Relaxed structures: amorphous SiO2/HfO2 with an oxide layer of 75% Be and 25% Tl

Each slab has the added oxide between SiO2 below and HfO2 above. Learned potentials melted, quenched and relaxed it. DFT then relaxed only its middle, for up to 12 steps.

A slab (Be6Hf24O103Si24Tl2), relaxed in r2SCAN:
159
Lattice="10.5 0 0 0 10.5 0 0 0 28" pbc="T T F"
O 7.792 6.409 5.337
O 5.131 6.697 5.445
O 9.318 0.576 5.45
O 4.4 3.028 5.527
O 6.5 4.325 5.49
O 0.735 9.336 5.474
O 9.634 3.344 5.621
O 1.735 3.892 5.712
O 2.828 7.731 5.734
O 7.236 1.981 5.775
O 10.344 5.91 5.828
Si 6.416 5.857 5.911
Si 8.843 1.992 6.111
Si 5.953 2.95 6.092
O 9.013 8.357 6.09
Si 0.259 4.372 6.231
Si 9.833 9.723 6.187
Si 9.035 6.769 6.292
Si 2.049 9.017 6.332
Si 3.193 3.701 6.44
O 2.794 10.474 6.439
Si 3.943 6.858 6.547
O 3.531 5.275 6.921
O 6.294 5.914 7.541
O 3.059 2.506 7.562
O 9.304 1.963 7.679
O 5.747 2.725 7.681
Si 2.815 0.906 7.792
O 4.352 7.884 7.784
O 1.593 8.544 7.814
O 9.842 10.011 7.787
O 0.318 4.396 7.858
O 8.743 6.346 7.865
Si 10.226 0.905 8.514
O 1.346 0.961 8.483
Si 7.461 5.685 8.643
O 3.918 0.04 8.677
O 7.516 4.09 8.96
Si 4.235 8.922 9.044
Si 6.336 2.998 9.174
Si 0.567 4.963 9.326
O 1.47 6.32 9.27
Si 1.548 7.933 9.3
O 5.589 8.763 9.939
O 9.72 1.099 10.033
O 7.167 1.853 9.96
O 5.049 3.486 10.037
O 7.025 6.504 9.957
O 2.978 8.4 9.957
O 9.691 5.314 10.135
O 0.304 8.584 10.055
O 1.311 3.789 10.159
O 8.18 8.759 10.595
Si 6.797 7.942 10.653
Si 8.536 1.822 10.899
Si 9.685 8.544 11.225
Si 4.7 3.687 11.63
O 8.997 3.155 11.674
Si 1.55 3.786 11.769
Si 9.66 5.537 11.755
Tl 3.343 0.268 11.87
O 3.143 4.083 11.928
O 9.794 7.123 11.965
O 5.615 4.967 12.053
O 8.095 0.893 12.15
O 6.554 7.463 12.266
O 10.01 9.591 12.348
O 5.015 2.29 12.357
O 0.559 4.952 12.37
O 1.124 2.418 12.513
O 8.246 5.313 12.594
O 5.462 10.024 12.654
Si 6.704 5.857 12.828
Be 8.643 3.347 13.226
Be 9.012 10.47 13.182
Hf 6.413 1.163 13.345
Be 6.344 8.954 13.379
O 7.282 3.055 13.861
O 7.692 9.841 13.912
Si 0.452 2.115 13.998
O 10.142 0.721 14.091
Tl 1.215 9.38 14.151
O 9.759 3.185 14.394
O 6.405 5.71 14.412
O 5.941 8.447 14.817
Be 6.596 4.072 14.861
O 1.73 2.126 14.979
O 5.208 3.504 15.23
O 6.068 0.753 15.302
Be 6.894 9.752 15.302
Be 3.983 4.292 15.644
O 3.667 5.848 15.746
Hf 5.441 6.959 15.986
O 0.376 7.662 16.316
O 7.341 3.925 16.466
Hf 9.189 2.704 16.622
O 3.956 8.322 16.647
O 7.699 9.359 16.606
Hf 5.851 2.167 16.787
O 3.496 3.399 16.834
O 0.339 3.931 16.778
O 7.31 6.669 16.793
Hf 2.235 7.269 16.909
O 10.439 1.311 17.035
Hf 1.767 2.074 16.985
Hf 8.995 7.794 17.065
O 2.8 0.474 17.322
O 7.68 1.471 17.374
O 5.312 5.77 17.882
O 5.403 0.574 17.986
O 2.102 5.719 18.119
Hf 7.287 5.079 18.158
O 9.209 6.028 18.151
Hf 3.904 9.632 18.227
Hf 3.807 4.532 18.422
Hf 7.228 10.16 18.402
Hf 0.271 4.794 18.516
O 5.606 3.354 18.624
O 9.021 3.529 18.61
O 2.264 8.357 18.588
O 5.727 8.7 18.701
O 8.906 8.764 18.721
O 1.969 3.242 18.77
O 0.319 1.447 20.295
O 3.816 1.448 20.295
O 7.317 1.449 20.296
O 0.319 6.699 20.287
O 3.82 6.7 20.287
O 7.321 6.699 20.288
O 0.319 3.974 20.485
O 3.816 3.974 20.482
O 7.318 3.975 20.484
O 0.319 9.226 20.484
O 3.824 9.227 20.483
O 7.322 9.228 20.481
Hf 2.067 2.857 20.777
Hf 5.567 2.86 20.774
Hf 9.067 2.859 20.776
Hf 2.071 8.111 20.767
Hf 5.572 8.111 20.768
Hf 9.069 8.11 20.77
Hf 0.32 0.194 21.878
Hf 3.822 0.194 21.877
Hf 7.321 0.195 21.878
Hf 0.32 5.446 21.872
Hf 3.818 5.447 21.87
Hf 7.319 5.447 21.872
O 2.068 6.739 22.24
O 5.569 6.742 22.242
O 9.072 6.74 22.244
O 2.067 1.487 22.253
O 5.564 1.491 22.25
O 9.071 1.489 22.25
O 2.07 4.297 22.302
O 5.567 4.301 22.296
O 9.068 4.299 22.299
O 2.072 9.545 22.297
O 5.574 9.548 22.299
O 9.067 9.546 22.302

A slab (Be6Hf24O103Si24Tl2), relaxed in r2SCAN:
159
Lattice="10.5 0 0 0 10.5 0 0 0 28" pbc="T T F"
O 3.676 7.601 5.216
O 3.082 10.198 5.349
O 5.307 5.463 5.431
O 2.122 2.226 5.512
O 2.661 4.949 5.506
O 0.123 4.007 5.707
O 5.762 9.239 5.722
Si 3.829 6.07 5.813
O 0.396 0.261 5.94
Si 4.127 9.036 5.895
O 7.866 4.524 5.965
O 7.292 7.121 5.956
O 8.358 9.813 6.019
Si 1.979 0.696 6.088
O 8.884 2.026 6.065
Si 1.704 3.715 6.069
Si 6.698 5.622 6.312
Si 9.169 3.607 6.39
Si 7.172 8.71 6.388
Si 9.377 0.523 6.518
O 3.804 6.419 7.396
O 4.008 9.13 7.511
O 2.336 0.606 7.683
O 1.901 3.538 7.671
O 6.119 5.39 7.863
O 9.402 3.874 7.975
O 7.287 8.563 8.022
O 9.405 0.626 8.145
O 8.967 6.445 8.258
Si 3.455 10.267 8.507
Si 4.685 5.792 8.587
Si 9.754 5.168 8.88
O 0.86 5.498 8.932
Si 8.414 7.812 8.933
O 4.608 0.813 9.029
Si 2.07 4.375 9.017
O 3.627 4.775 9.271
O 9.605 8.847 9.357
Si 9.552 10.47 9.6
O 5.073 6.92 9.676
O 2.747 9.486 9.744
O 1.801 3.392 10.256
O 7.624 7.409 10.273
O 8.242 0.368 10.444
O 9.105 4.845 10.352
O 5.863 9.375 10.35
Si 5.171 0.329 10.502
O 0.257 0.572 10.489
Si 6.076 7.781 10.604
O 6.387 4.184 10.89
O 6.099 1.577 11.022
Si 7.918 4.297 11.363
Si 2.956 9.367 11.374
O 4.014 0.112 11.606
Si 7.643 1.305 11.599
Be 5.574 3.164 11.747
O 8.366 2.739 11.778
Si 2.299 3.263 11.765
O 3.377 7.915 11.85
Si 0.717 0.63 12.06
O 3.881 2.971 12.082
O 5.994 7.423 12.172
O 1.624 9.793 12.205
O 1.544 1.994 12.368
O 1.983 4.585 12.643
Tl 10.423 7.214 12.61
O 7.877 5.287 12.682
O 7.371 0.376 12.87
Be 4.516 7.627 12.948
Be 6.711 6.317 12.972
O 10.103 0.649 13.183
Be 2.827 5.87 13.178
O 5.856 2.966 13.317
O 4.296 6.085 13.437
Si 4.342 2.705 13.775
O 4.582 8.837 14.003
O 10.019 4.718 14.092
O 1.788 6.362 14.221
Si 7.644 0.084 14.418
O 3.878 1.305 14.399
Be 10.032 1.497 14.448
O 6.628 6.284 14.506
O 8.2 9.066 14.55
O 3.635 3.866 14.728
Hf 1.273 4.262 14.759
Hf 8.267 5.039 14.967
O 8.617 1.249 15.069
O 6.342 0.482 15.321
O 0.475 2.431 15.26
Hf 5.035 5.459 15.307
O 0.185 8.355 15.275
Hf 4.371 10.088 15.323
O 6.492 3.954 15.688
Si 9.122 8.31 15.682
O 3.716 6.995 15.822
O 8.789 6.728 15.874
Hf 1.709 7.255 16.013
Hf 7.279 2.243 16.446
O 8.848 3.731 16.481
O 1.088 5.32 16.493
O 2.598 9.21 16.65
O 8.865 9.107 17.038
O 5.272 9.283 17.021
Hf 10.464 2.676 17.344
O 2.048 3.119 17.297
O 5.503 6.074 17.302
Hf 4.301 7.562 17.64
O 6 1.717 17.82
O 8.683 1.606 17.854
O 0.535 0.835 17.962
O 2.444 6.789 18.079
Be 3.19 2.532 18.185
O 3.474 1.026 18.368
Hf 1.968 4.837 18.515
Tl 7.916 6.357 18.451
Hf 2.018 10.07 18.463
Hf 5.426 0.039 18.633
Hf 9.143 10.266 18.578
O 0.231 3.902 18.984
O 3.581 3.773 19.064
O 3.821 9.048 19.117
O 0.287 9.097 19.097
O 7.215 9.574 19.084
O 1.982 5.144 20.726
O 5.484 5.146 20.728
O 8.973 5.145 20.73
O 1.98 10.392 20.722
O 5.48 10.395 20.716
O 8.971 10.394 20.718
O 1.984 2.615 20.915
O 5.481 2.618 20.92
O 8.979 2.618 20.918
O 1.983 7.865 20.918
O 5.486 7.864 20.921
O 8.982 7.864 20.918
Hf 0.232 3.731 21.207
Hf 3.733 3.731 21.208
Hf 7.23 3.734 21.211
Hf 0.232 8.979 21.203
Hf 3.735 8.978 21.201
Hf 7.232 8.98 21.202
Hf 1.982 1.142 22.305
Hf 5.481 1.14 22.305
Hf 8.978 1.144 22.304
Hf 1.983 6.394 22.309
Hf 5.484 6.393 22.314
Hf 8.981 6.395 22.314
O 0.233 2.288 22.727
O 3.729 2.287 22.734
O 7.23 2.289 22.734
O 0.233 5.097 22.681
O 3.732 5.097 22.683
O 7.229 5.098 22.692
O 0.233 7.54 22.732
O 3.733 7.539 22.732
O 7.235 7.542 22.736
O 0.224 10.347 22.674
O 3.734 10.344 22.675
O 7.227 10.347 22.676

A slab (Be6Hf24O103Si24Tl2), relaxed in r2SCAN:
159
Lattice="10.5 0 0 0 10.5 0 0 0 28" pbc="T T F"
O 2.317 4.683 5.114
O 4.77 3.497 5.307
O 10.159 4.002 5.276
O 4.715 6.122 5.384
O 7.372 3.883 5.666
Si 3.841 4.795 5.706
O 1.594 2.268 5.888
Si 1.159 3.825 5.902
O 6.919 7.622 5.918
O 6.469 1.469 6.139
Si 6.066 3.047 6.19
Si 8.874 3.632 6.228
O 2.811 0.039 6.26
O 8.157 9.908 6.261
Si 5.41 7.195 6.394
O 8.982 2.022 6.521
O 4.389 8.449 6.462
O 9.612 7.793 6.675
Si 7.846 0.887 6.817
Si 8.081 8.376 6.802
Si 2.26 1.358 7.036
Si 3.17 9.232 7.153
O 3.602 4.779 7.305
O 1.856 8.238 7.32
O 1.033 4.197 7.489
O 8.996 4.578 7.55
O 3.384 2.216 7.849
O 5.712 3.369 7.762
Si 0.318 7.854 7.795
O 5.585 6.609 7.909
O 1.217 0.791 8.139
Si 4.162 3.597 8.248
O 7.768 0.681 8.402
Si 10.361 4.846 8.403
O 7.567 8.204 8.361
O 3.718 9.927 8.529
O 0.245 6.421 8.569
O 10.392 9.069 8.772
Si 6.652 7.06 9.107
Si 0.33 0.054 9.295
O 7.518 5.713 9.52
O 4.413 3.473 9.878
O 9.938 4.469 9.919
Si 7.833 0.705 10.012
O 9.577 0.79 10.034
Si 3.452 10.121 10.094
O 6.774 1.964 10.407
O 6.081 7.687 10.43
O 1.664 10.415 10.438
Si 8.724 5.434 10.55
O 4.259 0.925 10.616
O 3.581 8.727 10.746
Si 5.201 2.283 10.808
O 9.33 6.899 10.879
O 7.322 10.018 10.944
Be 6.257 8.896 11.322
O 1.433 7.169 11.453
Tl 2.543 4.914 11.596
Si 10.436 7.592 11.829
Be 2.852 7.876 11.807
O 8.262 4.607 11.857
O 10.367 9.247 11.866
Si 1.222 10.1 12.111
O 5.131 2.785 12.352
O 3.872 6.853 12.528
O 1.16 1.068 12.697
O 5.561 8.992 12.755
O 2.328 9.185 12.854
O 9.278 2.326 13.14
Si 8.652 3.791 13.199
O 9.902 7.173 13.297
Si 4.849 7.726 13.488
O 10.114 4.499 13.76
Tl 7.485 10.484 13.789
Hf 0.782 2.543 13.9
O 2.704 3.229 14.001
O 6.137 6.938 14.121
O 7.409 4.024 14.216
Hf 4.659 3.222 14.278
Si 10.262 6.062 14.395
Be 2.465 8.882 14.389
O 1.33 6.158 14.653
O 3.744 7.995 14.772
O 1.319 9.456 15.198
Hf 7.079 5.742 15.268
O 9.053 6.135 15.448
O 0.618 1.529 15.505
O 5.182 1.863 15.502
O 5.055 4.832 15.578
Hf 2.827 6.164 15.936
Si 1.165 0.164 16.209
O 2.235 4.396 16.629
O 2.571 0.441 16.961
O 7.203 0.34 17.144
O 1.75 7.284 17.096
O 6.851 6.361 17.156
Hf 5.761 1.689 17.463
O 7.032 3.444 17.459
O 0.142 10.447 17.517
Hf 5.418 4.807 17.815
O 3.972 6.175 17.793
O 0.001 3.086 18.03
O 4.252 3.194 18.151
Be 0.043 9.085 18.348
Hf 1.984 3.592 18.369
O 4.733 0.268 18.504
Be 0.135 1.542 18.463
O 9.114 8.574 18.621
Hf 8.515 3.302 18.921
O 9.018 5.254 18.934
Hf 7.914 6.816 18.858
Hf 2.549 7.071 18.877
Be 5.176 9.314 18.893
Hf 2.784 10.413 18.861
Hf 8.001 10.402 18.866
O 3.85 8.611 19.068
O 9.313 1.383 19.236
O 1.574 1.592 19.272
O 1.295 8.829 19.269
O 6.57 8.804 19.312
O 6.808 1.705 19.366
O 1.622 5.265 19.35
O 6.397 5.377 19.442
O 2.615 3.464 21.016
O 7.866 3.461 21.02
O 2.611 6.971 21.014
O 7.863 6.96 21.018
O 2.617 10.462 21.012
O 7.869 10.455 21.02
O 0.09 3.464 21.208
O 5.343 3.462 21.213
O 0.087 6.965 21.208
O 5.338 6.962 21.21
O 0.092 10.463 21.207
O 5.343 10.462 21.213
Hf 1.208 1.713 21.497
Hf 6.458 1.712 21.506
Hf 1.204 5.216 21.499
Hf 6.455 5.214 21.504
Hf 1.207 8.714 21.496
Hf 6.456 8.712 21.503
Hf 3.871 3.462 22.6
Hf 9.123 3.461 22.601
Hf 3.868 6.964 22.599
Hf 9.12 6.962 22.6
Hf 3.87 10.461 22.598
Hf 9.125 10.459 22.599
O 2.579 1.715 22.969
O 5.019 1.712 23.026
O 7.832 1.714 22.975
O 10.272 1.711 23.021
O 2.575 5.218 22.97
O 5.016 5.213 23.026
O 7.829 5.214 22.974
O 10.269 5.213 23.023
O 2.578 8.719 22.97
O 5.019 8.71 23.026
O 7.829 8.711 22.976
O 10.271 8.713 23.023

A slab (Be6Hf24O103Si24Tl2), relaxed in r2SCAN:
159
Lattice="10.5 0 0 0 10.5 0 0 0 28" pbc="T T F"
O 1.498 8.148 5.241
O 9.318 9.075 5.343
O 4.139 8.991 5.371
O 6.758 9.815 5.611
O 3.448 6.298 5.661
Si 2.994 7.885 5.844
Si 0.307 8.926 6.032
O 0.81 10.486 6.136
Si 5.265 9.789 6.297
Si 8.231 9.89 6.269
O 5.073 0.924 6.471
O 8.931 0.849 6.661
O 4.364 3.748 6.702
O 0.397 2.699 6.913
Si 3.603 5.219 6.922
Si 0.012 1.104 7.024
Si 4.455 2.186 7.309
O 2.082 4.79 7.352
O 2.952 1.601 7.507
O 2.825 8.132 7.452
O 10.45 8.149 7.451
O 5.263 8.869 7.675
O 8.076 9.159 7.702
Si 1.056 3.74 8.022
O 4.382 6.175 8.03
O 8.307 6.559 8.122
Si 4.171 7.804 8.31
Si 9.045 8.014 8.28
O 0.596 0.721 8.522
O 5.297 2.321 8.708
Si 2.056 1.378 8.84
O 6.665 4.502 8.823
O 10.365 4.466 8.829
O 1.834 2.937 9.211
Si 7.643 5.699 9.351
Si 6.449 3.008 9.591
O 7.263 1.559 9.776
O 2.726 0.427 9.912
O 4.37 7.91 9.93
O 9.122 8.264 9.869
O 6.791 6.888 10.268
Si 10.315 4.996 10.388
O 8.691 5.177 10.469
O 6.973 9.533 10.726
O 0.493 6.421 10.778
Si 6.537 0.578 10.901
O 4.917 0.778 11.044
Si 5.245 7.01 10.973
Si 7.992 8.298 11.027
O 6.343 3.473 11.125
O 4.487 5.588 11.22
O 0.534 3.899 11.313
Si 3.312 0.771 11.385
O 2.443 2.079 11.86
O 7.051 1.17 12.313
O 2.54 6.827 12.335
Si 0.912 7.039 12.256
O 8.41 7.872 12.438
O 0.822 8.633 12.445
O 3.033 10.093 12.426
Si 1.472 3.247 12.468
Si 3.528 5.616 12.547
O 5.586 7.546 12.466
Si 6.585 2.725 12.582
O 2.696 4.295 12.988
O 5.144 2.821 13.26
O 7.836 3.331 13.384
O 0.205 6.194 13.415
Si 1.749 9.623 13.382
O 0.446 3.046 13.683
O 0.828 0.364 13.769
O 4.511 5.736 13.88
Si 5.858 6.826 13.974
O 7.158 5.87 14.162
Tl 8.577 10.056 14.237
Be 9.258 3.027 14.292
Tl 4.987 0.05 14.561
Be 7.326 4.278 14.645
O 2.455 8.975 14.669
Hf 4.161 3.718 14.826
Hf 9.33 6.186 14.848
O 2.946 2.224 15
O 5.653 7.878 15.139
Hf 1.001 1.691 15.347
O 8.812 4.239 15.297
O 9.456 1.879 15.353
O 6.091 3.695 15.434
O 8.848 7.924 15.471
Be 2.522 9.629 16.049
O 1.397 0.124 16.527
O 10.149 6.024 16.666
O 4.01 4.301 16.784
O 3.899 9.675 16.827
O 0.746 3.032 16.963
O 7.457 9.498 17.017
Hf 9.059 3.014 17.201
Hf 5.653 8.286 17.209
O 7.329 1.915 17.36
Hf 5.91 3.383 17.467
Hf 8.945 7.911 17.512
O 0.422 8.52 17.622
O 7.613 4.468 17.739
O 4.376 7.016 17.835
O 7.074 7.021 17.872
O 4.912 1.733 18.082
O 9.475 1.177 18.169
Be 1.641 2.773 18.223
Be 1.665 8.009 18.357
Hf 7.556 0.258 18.516
Hf 0.264 5.396 18.547
Hf 0.495 10.434 18.482
Hf 3.801 0.274 18.589
Hf 3.682 5.368 18.554
O 1.942 6.557 18.598
O 2.037 1.369 18.708
Be 7.702 5.769 18.709
O 5.648 9.593 18.936
O 9.646 3.789 18.995
O 2.059 4.047 18.994
O 9.158 6.489 18.995
O 5.378 4.338 19.103
O 2.249 9.262 19.069
O 9.063 9.393 19.056
O 0.401 0.086 20.692
O 3.886 0.079 20.686
O 7.405 0.081 20.691
O 0.402 5.335 20.686
O 3.902 5.332 20.689
O 7.384 5.334 20.691
O 0.396 2.812 20.889
O 3.895 2.802 20.873
O 7.39 2.808 20.879
O 0.401 8.058 20.878
O 3.899 8.055 20.881
O 7.402 8.058 20.888
Hf 2.148 3.926 21.17
Hf 5.641 3.928 21.174
Hf 9.143 3.923 21.172
Hf 2.149 9.176 21.172
Hf 5.648 9.169 21.17
Hf 9.152 9.177 21.178
Hf 0.397 1.34 22.275
Hf 3.893 1.339 22.267
Hf 7.393 1.342 22.269
Hf 0.401 6.592 22.269
Hf 3.898 6.588 22.273
Hf 7.397 6.588 22.275
O 2.144 0.048 22.647
O 5.643 0.048 22.634
O 9.15 0.049 22.649
O 2.15 5.298 22.641
O 9.146 5.298 22.638
O 2.15 2.49 22.698
O 5.64 2.488 22.698
O 9.139 2.489 22.697
O 5.643 5.296 22.652
O 2.148 7.74 22.699
O 5.647 7.738 22.701
O 9.153 7.738 22.701

A slab (Be6Hf24O103Si24Tl2), relaxed in r2SCAN:
159
Lattice="10.5 0 0 0 10.5 0 0 0 28" pbc="T T F"
O 9.98 6.447 5.171
O 8.835 9.25 5.191
O 1.002 4.284 5.517
O 8.344 1.584 5.598
Si 9.176 7.733 5.809
O 3.7 4.014 5.934
O 8.813 4.104 5.912
O 4.013 0.08 5.972
O 2.123 1.965 6.037
Si 10.143 5.045 6.011
O 7.734 7.048 6.001
O 5.351 8.254 5.965
Si 8.335 0.041 6.12
O 6.27 3.27 6.183
Si 2.203 3.553 6.342
Si 7.845 2.907 6.433
O 1.362 9.98 6.396
O 6.756 10.362 6.46
Si 2.582 0.539 6.625
O 5.545 5.747 6.552
Si 5.262 9.753 6.588
Si 6.294 7.138 6.682
Si 5.084 4.227 6.75
O 10.095 8.07 7.106
O 9.394 0.018 7.375
Si 0.196 9.522 7.461
O 10.331 5.324 7.613
O 1.98 3.914 7.931
O 7.871 2.614 8.048
O 2.798 0.661 8.224
O 6.611 7.559 8.229
O 4.989 9.603 8.175
O 4.756 4.007 8.32
Si 0.583 4.335 8.66
O 10.26 2.956 8.833
O 0.914 9.46 8.91
O 3.613 6.197 9.089
Si 5.898 8.682 9.203
Si 8.777 2.644 9.408
Si 2.315 10.141 9.436
Si 4.415 4.871 9.57
O 2.878 8.674 9.823
O 0.869 5.305 9.938
O 6.821 9.727 10.036
O 5.861 5.321 10.149
Si 3.576 7.33 10.248
O 8.124 3.854 10.274
O 9.055 1.417 10.429
O 5.105 7.859 10.374
O 3.62 3.989 10.664
O 2.462 0.468 10.802
Tl 9.343 8.454 10.856
Si 6.853 4.444 11.07
Si 1.198 5.756 11.464
O 2.826 6.449 11.469
O 5.916 3.273 11.702
Si 6.504 10.045 11.653
O 4.944 10.482 11.711
Si 4.319 3.463 12.047
Si 3.467 0.528 12.111
Si 9.003 1.212 12.081
O 0.447 7.028 12.102
O 7.443 0.743 12.225
O 7.394 5.511 12.153
O 0.783 4.436 12.301
O 6.89 8.701 12.412
O 3.637 2.094 12.485
O 9.99 0.07 12.644
O 9.363 2.637 12.807
Be 6.252 7.465 12.958
Be 3.569 6.157 13.118
O 4.114 4.584 13.193
O 4.747 7.213 13.273
Si 10.251 3.862 13.443
O 2.852 10.29 13.367
Be 1.117 7.425 13.471
Si 7.602 5.37 13.785
Be 0.345 10.158 13.869
O 9.177 4.994 13.96
O 2.183 6.375 13.952
O 0.933 8.727 14.237
O 6.618 4.236 14.336
O 7.021 6.814 14.258
O 0.707 3.483 14.675
Be 4.878 4.29 14.666
O 0.92 0.514 15.083
O 4.618 9.507 15.111
O 4.955 2.779 15.256
Be 6.544 3.013 15.346
Hf 5.134 7.392 15.325
Hf 2.515 9.652 15.289
O 7.09 1.409 15.422
O 4.388 5.554 15.528
Hf 5.201 0.817 15.769
Hf 2.145 5.731 15.903
Hf 1.316 2.231 16.129
O 3.1 7.684 16.163
O 3.161 1.078 16.291
O 2.547 3.84 16.508
O 0.339 6.36 16.583
O 7.117 3.486 16.749
O 6.398 7.914 16.73
O 10.067 2.162 16.937
Hf 8.204 1.772 17.155
O 2.479 9.636 17.623
O 5.24 0.127 17.676
O 7.914 10.422 17.76
O 2.612 5.847 17.976
Hf 9.918 6.693 18.301
Hf 3.007 7.798 18.264
Hf 6.66 8.995 18.308
Tl 10.355 10.134 18.345
Hf 3.39 0.772 18.442
Hf 3.422 4.041 18.379
O 5.113 4.986 18.402
O 1.972 2.198 18.456
Hf 6.965 4.298 18.53
O 8.61 5.319 18.507
O 8.416 7.955 18.842
O 4.623 2.395 18.915
O 8.018 2.563 18.97
O 1.125 7.674 19.002
O 4.837 8.027 18.968
O 3.069 3.89 20.555
O 6.574 3.895 20.557
O 10.071 3.892 20.551
O 3.084 9.144 20.562
O 6.58 9.146 20.567
O 10.075 9.141 20.564
O 10.076 1.367 20.746
O 3.075 6.621 20.75
O 10.075 6.62 20.75
O 3.075 1.368 20.752
O 6.576 1.371 20.758
O 6.575 6.621 20.757
Hf 1.324 2.485 21.036
Hf 4.824 2.486 21.043
Hf 8.327 2.486 21.04
Hf 1.326 7.736 21.044
Hf 4.827 7.737 21.049
Hf 8.327 7.74 21.05
Hf 10.073 5.15 22.134
Hf 3.072 5.15 22.136
Hf 6.574 5.151 22.141
Hf 3.077 10.402 22.144
Hf 6.577 10.403 22.148
Hf 10.078 10.404 22.142
O 1.322 3.861 22.505
O 4.823 3.86 22.51
O 8.324 3.862 22.508
O 1.329 9.112 22.513
O 4.827 9.114 22.518
O 8.327 9.113 22.521
O 1.324 1.054 22.567
O 4.824 1.053 22.572
O 8.33 1.054 22.569
O 1.324 6.3 22.565
O 4.821 6.3 22.572
O 8.326 6.301 22.57

A slab (Be6Hf24O103Si24Tl2), relaxed in r2SCAN:
159
Lattice="10.5 0 0 0 10.5 0 0 0 28" pbc="T T F"
O 6.786 10.088 5.252
O 4.285 0.281 5.445
O 1.712 0.873 5.38
O 9.535 0.22 5.457
O 4.627 8.132 5.511
O 7.779 2.079 5.811
O 3.583 2.873 5.804
O 4.343 5.45 5.758
O 2.183 6.984 5.826
Si 5.308 9.598 5.862
Si 8.001 0.454 5.99
Si 3.167 1.306 6.012
O 9.868 6.897 6.136
Si 0.483 0.132 6.192
Si 3.774 6.914 6.223
O 8.024 4.979 6.403
O 0.832 9.074 6.465
Si 4.42 4.039 6.586
Si 0.841 7.464 6.614
Si 7.532 3.424 6.735
O 5.934 3.531 6.793
Si 8.569 6.41 7.025
O 7.524 7.674 7.267
O 5.565 9.463 7.459
O 7.997 10.326 7.519
O 0.487 0.898 7.638
O 3.092 1.121 7.618
O 3.866 6.94 7.867
Si 7.041 9.083 8.021
O 8.294 2.97 8.086
O 3.903 4.361 8.101
O 1.005 6.893 8.138
O 9.058 6.115 8.536
Si 1.804 0.98 8.583
Si 3.947 5.738 8.974
O 2.284 9.991 9.153
O 5.543 5.775 9.342
Si 10.342 6.847 9.297
O 6.973 8.901 9.598
Si 7.924 2.838 9.688
O 6.581 1.894 9.834
O 10.326 8.423 9.789
O 1.333 1.863 9.89
O 7.538 4.311 10.349
O 3.115 5.379 10.305
O 4.438 8.316 10.347
Si 3.297 9.534 10.348
O 9.236 2.296 10.485
O 4.207 2.852 10.49
O 4.31 0.31 10.56
Si 6.405 5.417 10.641
O 0.091 5.997 10.636
Si 5.258 1.635 10.789
Si 6.041 8.347 10.805
Si 0.156 1.706 11.064
Si 3.772 4.208 11.238
O 6.738 6.891 11.239
Si 0.457 9.064 11.177
O 10.461 0.102 11.328
O 2.109 9.042 11.384
O 5.312 4.777 11.718
O 6.266 9.237 12.095
Si 0.018 6.39 12.245
O 5.806 1.469 12.291
O 10.304 8.063 12.306
O 0.586 2.441 12.464
O 3.109 3.997 12.642
Be 5.672 10.458 12.739
O 9.193 5.711 12.899
O 1.38 6.082 12.944
Be 8.601 4.44 13.509
Be 2.283 5.055 13.601
Hf 5.106 4.233 13.848
Tl 7.802 7.834 13.785
O 7.162 4.048 13.89
Si 0.428 2.833 14.092
O 5.099 10.496 14.118
O 9.349 3.236 14.218
Be 5.58 1.477 14.292
O 3.618 5.675 14.311
O 4.611 2.607 14.573
O 1.311 4.14 14.671
Be 7.848 2.939 14.951
O 4.663 8.037 15.003
O 0.795 1.627 15.096
O 6.95 1.628 15.108
Be 4.813 9.534 15.21
O 5.652 5.412 15.422
Si 4.363 6.542 15.534
Tl 1.117 8.485 15.724
O 2.983 6.43 16.563
O 8.065 3.36 16.652
Hf 1.6 4.826 16.747
O 5.232 10.05 16.673
O 2.471 10.356 16.828
O 2.857 3.142 16.859
Hf 1.489 1.586 16.993
O 7.776 6.829 16.962
O 7.77 10.078 16.98
Hf 6.515 1.331 17.067
O 5.633 3.197 17.144
O 5.263 6.842 17.101
O 0.097 6.009 17.221
Hf 6.538 5.003 17.287
Hf 6.473 8.475 17.418
O 0.41 3.435 17.567
O 10.228 1.148 17.949
O 10.198 8.571 18.009
Hf 9.123 3.068 18.307
Hf 9.232 6.837 18.334
Hf 3.737 10.15 18.387
O 5.023 1.281 18.529
Hf 4.073 3.154 18.462
Hf 3.788 6.76 18.526
Hf 9.111 10.113 18.458
O 5.137 5.005 18.748
O 7.791 1.508 18.797
O 8.094 4.903 18.805
O 2.528 5.019 18.782
O 5.092 8.572 18.817
O 2.525 1.474 18.908
O 2.582 8.389 18.908
O 7.789 8.434 18.974
O 3.729 3.199 20.55
O 8.98 3.195 20.546
O 3.73 6.698 20.549
O 8.979 6.694 20.547
O 3.729 10.196 20.549
O 8.979 10.194 20.547
O 1.201 3.195 20.745
O 6.452 3.194 20.744
O 1.202 6.697 20.744
O 6.45 6.694 20.742
O 1.202 10.197 20.744
O 6.45 10.195 20.742
Hf 2.314 1.446 21.033
Hf 7.564 1.445 21.029
Hf 2.314 4.948 21.033
Hf 7.565 4.945 21.029
Hf 2.315 8.447 21.032
Hf 7.564 8.445 21.029
Hf 4.979 3.195 22.134
Hf 10.227 3.194 22.133
Hf 4.978 6.694 22.133
Hf 10.227 6.694 22.132
Hf 4.978 10.194 22.134
Hf 10.228 10.194 22.133
O 3.68 1.448 22.507
O 8.93 1.447 22.504
O 8.93 4.946 22.505
O 3.68 4.951 22.509
O 3.681 8.448 22.508
O 8.93 8.445 22.504
O 0.872 1.444 22.557
O 6.123 1.444 22.555
O 0.871 4.945 22.555
O 6.123 4.944 22.555
O 0.872 8.445 22.557
O 6.123 8.444 22.553
